Relaxed structures: Fm-3m TiN(100) on R-3m Ti8C5(01-12)

4 cells of TiN(100) on 1 of Ti8C5(01-12), with [01-1] along [01-1-1]; the film is strained by +2.2% and +1.5% in the plane and −0.5% along its normal. The learned potential PET-MAD placed the film on the substrate, for up to three pairs of terminations. DFT then relaxed up to 6 Å on each side of the interface, with the rest of the substrate held and the rest of the film rigid, and the same atoms of each slab alone.

The interface (15 C, 24 N and 48 Ti atoms), relaxed in r2SCAN+rVV10:
87
Lattice="6.0741 0 0 0 6.117 0 0 0 38.4" pbc="T T F"
C 2.959 3.055 7.498
C 5.948 6.115 7.494
Ti 4.506 1.587 7.643
C 5.959 3.057 7.563
Ti 4.505 4.529 7.644
Ti 1.358 1.585 7.651
Ti 1.357 4.527 7.652
Ti 6.046 0 9.728
C 1.42 1.528 9.708
Ti 2.87 3.057 9.723
Ti 6.041 3.057 9.712
C 1.419 4.585 9.708
Ti 2.865 6.116 9.739
Ti 1.478 1.484 11.803
C 2.962 3.058 11.846
Ti 1.478 4.635 11.801
C 5.993 6.115 11.849
Ti 4.434 1.489 11.909
Ti 4.434 4.628 11.909
C 2.959 6.116 11.854
Ti 3.044 0 13.96
Ti 5.929 0 13.999
C 4.493 1.529 14.004
Ti 3.061 3.058 14.01
Ti 5.939 3.058 14.042
C 4.493 4.587 14.004
C 6.035 0 16.146
Ti 4.556 1.574 16.11
C 2.996 3.058 16.149
C 6.031 3.058 16.138
Ti 4.556 4.543 16.11
Ti 1.435 1.577 16.189
Ti 1.434 4.54 16.189
Ti 0.051 0 18.273
C 1.504 1.518 18.279
Ti 0.066 3.058 18.306
Ti 2.931 3.058 18.274
C 1.504 4.599 18.279
Ti 2.938 0 18.364
N 3.024 0 20.361
N 6.026 0 20.368
Ti 1.485 1.535 20.38
N 3.033 3.058 20.37
N 6.024 3.058 20.373
Ti 1.485 4.582 20.38
Ti 4.534 1.538 20.472
Ti 4.534 4.579 20.471
Ti 3.009 0 22.46
N 1.488 1.531 22.491
N 4.526 1.528 22.482
Ti 3.018 3.058 22.471
Ti 6.046 3.058 22.463
N 1.488 4.585 22.491
N 4.526 4.588 22.482
Ti 6.035 6.116 22.468
Ti 4.521 1.528 24.548
Ti 4.522 4.588 24.548
N 6.049 0 24.581
Ti 1.493 1.528 24.571
N 3.005 3.058 24.583
N 6.049 3.058 24.58
Ti 1.492 4.588 24.571
N 3.004 6.116 24.58
Ti 3.006 0 26.68
Ti 6.043 0 26.68
N 1.49 1.528 26.654
N 4.527 1.528 26.654
Ti 3.006 3.058 26.68
Ti 6.043 3.058 26.68
N 1.49 4.587 26.654
N 4.527 4.587 26.654
Ti 1.489 1.528 28.749
Ti 4.526 1.528 28.749
Ti 1.489 4.586 28.749
Ti 4.526 4.586 28.749
N 3.009 3.057 28.769
N 6.046 3.057 28.769
N 3.009 6.116 28.769
N 6.046 6.116 28.769
Ti 3.009 3.056 30.732
Ti 6.046 3.056 30.732
Ti 3.009 6.115 30.732
Ti 6.046 6.115 30.732
N 1.493 1.529 30.896
N 4.53 1.529 30.896
N 1.493 4.588 30.896
N 4.53 4.588 30.896

The strained slab of Fm-3m TiN(100) alone (24 N and 24 Ti atoms), relaxed in r2SCAN+rVV10:
48
Lattice="6.0741 0 0 0 6.117 0 0 0 24" pbc="T T F"
N 3 0 6.729
N 6.037 0 6.729
N 3 3.058 6.729
N 6.037 3.058 6.729
Ti 1.481 1.529 6.884
Ti 4.519 1.529 6.884
Ti 1.481 4.587 6.884
Ti 4.518 4.587 6.884
N 1.481 1.529 8.846
N 4.518 1.529 8.846
N 1.481 4.588 8.846
N 4.519 4.587 8.846
Ti 3 0 8.879
Ti 6.037 0 8.879
Ti 3 3.058 8.88
Ti 6.037 3.058 8.88
Ti 1.482 1.529 10.932
Ti 4.518 1.529 10.932
Ti 1.481 4.588 10.932
Ti 4.519 4.588 10.932
N 3 0 10.976
N 6.037 0 10.976
N 3 3.058 10.976
N 6.037 3.058 10.976
N 1.483 1.529 13.038
N 4.52 1.529 13.038
N 1.483 4.588 13.038
N 4.52 4.588 13.038
Ti 2.999 0.001 13.064
Ti 6.036 0.001 13.064
Ti 2.999 3.059 13.064
Ti 6.036 3.059 13.064
Ti 1.482 1.528 15.133
Ti 4.519 1.528 15.133
Ti 1.482 4.587 15.133
Ti 4.519 4.587 15.133
N 3.002 3.058 15.153
N 6.039 3.058 15.153
N 3.002 6.116 15.153
N 6.039 6.116 15.153
Ti 3.002 3.057 17.116
Ti 6.039 3.057 17.116
Ti 3.002 6.115 17.116
Ti 6.039 6.115 17.116
N 1.485 1.53 17.28
N 4.523 1.53 17.28
N 1.485 4.588 17.28
N 4.523 4.588 17.28

The interface (15 C, 24 N and 48 Ti atoms), relaxed in r2SCAN+rVV10:
87
Lattice="6.0741 0 0 0 6.117 0 0 0 38.4" pbc="T T F"
C 1.436 1.53 7.483
C 1.437 4.582 7.484
Ti 0.032 3.06 7.647
Ti 2.856 6.114 7.627
Ti 2.874 3.056 7.692
Ti 0.007 6.116 7.691
Ti 1.482 1.488 9.718
C 2.949 3.057 9.709
Ti 1.482 4.628 9.719
C 2.962 6.116 9.698
C 6.019 6.115 9.708
Ti 4.443 1.484 9.751
Ti 4.444 4.632 9.75
C 4.498 1.528 11.848
Ti 3.066 3.058 11.85
C 4.499 4.586 11.848
Ti 3.049 6.116 11.797
Ti 5.929 6.116 11.842
Ti 5.944 3.057 11.888
Ti 4.559 1.574 13.947
Ti 4.559 4.542 13.947
Ti 1.44 1.573 14.046
C 3 3.058 13.996
C 6.037 3.058 13.996
Ti 1.44 4.542 14.046
C 6.035 6.116 13.994
C 1.498 1.527 16.14
Ti 0.056 3.058 16.113
Ti 2.927 3.058 16.138
C 1.498 4.589 16.14
Ti 0.068 6.116 16.142
Ti 2.934 6.116 16.173
Ti 1.559 1.483 18.283
C 3.077 3.058 18.262
Ti 1.559 4.633 18.283
C 3.043 6.116 18.269
C 6.04 6.116 18.264
Ti 4.509 1.482 18.359
Ti 4.509 4.633 18.359
Ti 3.016 3.058 20.343
Ti 0.014 6.116 20.344
N 1.506 1.538 20.405
N 4.555 1.532 20.393
N 1.506 4.578 20.404
N 4.555 4.583 20.392
Ti 3.014 6.116 20.407
Ti 0.015 3.058 20.501
N 6.067 0 22.498
Ti 1.506 1.541 22.499
Ti 4.557 1.539 22.49
N 3.03 3.058 22.496
N 6.067 3.058 22.494
Ti 1.506 4.575 22.499
Ti 4.558 4.577 22.49
N 3.029 6.116 22.508
N 1.516 1.524 24.602
N 4.546 1.524 24.599
Ti 3.039 3.059 24.598
Ti 6.069 3.058 24.561
N 1.516 4.592 24.602
N 4.546 4.592 24.599
Ti 3.027 6.116 24.587
Ti 6.06 6.115 24.6
Ti 1.511 1.529 26.704
Ti 4.548 1.529 26.704
N 3.032 3.058 26.679
N 6.069 3.058 26.679
Ti 1.511 4.588 26.704
Ti 4.548 4.588 26.704
N 3.032 6.116 26.679
N 6.069 6.116 26.679
N 1.514 1.528 28.794
N 4.551 1.528 28.794
Ti 3.031 3.057 28.774
Ti 6.068 3.057 28.774
N 1.514 4.586 28.794
N 4.551 4.586 28.794
Ti 3.031 6.115 28.774
Ti 6.068 6.115 28.774
Ti 1.514 1.527 30.757
Ti 4.551 1.527 30.757
Ti 1.514 4.585 30.757
Ti 4.551 4.585 30.757
N 3.034 0 30.921
N 6.071 0 30.921
N 3.034 3.058 30.921
N 6.071 3.058 30.921
